HgSnAs (C2)

This crystal was derived from AuSnAs (C2; itself a constructed crystal) by replacing Au by Hg.

How was it computed?
r2SCAN: meta-GGA DFT (VASP), gave the structure
PBEsol: plane-wave DFT (VASP), relaxed for itself
PET-OMat-S: machine-learned potential, relaxed for itself
OFR2: meta-GGA DFT (VASP), relaxed for itself

Computing times, on virtual CPUs of a shared Intel Xeon server
Method | k-points | One run
r2SCAN (VASP) | 8×8×7 | not given
r2SCAN (GPAW) | 8×8×7 | 5 min on 8 CPUs
PBEsol (VASP) | 8×8×7 | not given
SCAN (VASP) | 8×8×7 | not given
OFR2 (VASP) | 8×8×7 | not given
HSE06 (VASP) | 5×5×4 | not given
N12-SX (VASP) | 5×5×4 | not given
PET-OMat-S | n/a | under 1 s on 1 CPU
One run is the wall time to compute the 6-atom cell from scratch, at fixed geometry with those k-points, plus any analysis of its bands, orbitals and charges, which differs between methods.

OFR2 is an orbital-free form of r2SCAN, made for metals, which takes the density's Laplacian in place of the kinetic energy density. The density of states is a broadened average over interpolated bands, and can be 20% or more from the value at the Fermi level itself.

Where are the atoms?
The crystal is monoclinic, C2 (No. 5), with a = 7.493 Å, b = 7.009 Å, c = 7.222 Å, β = 119.4°. Its sites are As 4c (0.185, 0.139, 0.583); Sn 4c (0.223, 0.378, 0.104); Hg 4c (0.242, 0.998, 0.257).

What is known of its stability?
At 0 K, PET-OMat-S finds a vibration that is very soft or unstable. In r2SCAN it is unstable against its elements.

What does the calculation predict?
Property | Method and value
Formation energy (eV/atom) | r2SCAN gives 0.107, PBEsol gives 0.079, PET-OMat-S gives 0.093, OFR2 gives 0.094
Volume per atom (Å³) | r2SCAN gives 27.55, PBEsol gives 26.13, PET-OMat-S gives 28.71, OFR2 gives 26.44
Bulk modulus (GPa) | PET-OMat-S gives 29
Density of states at E_F (states/eV per atom) | r2SCAN gives 0.36, PBEsol gives 0.39, OFR2 gives 0.38

It has no band gap in r2SCAN.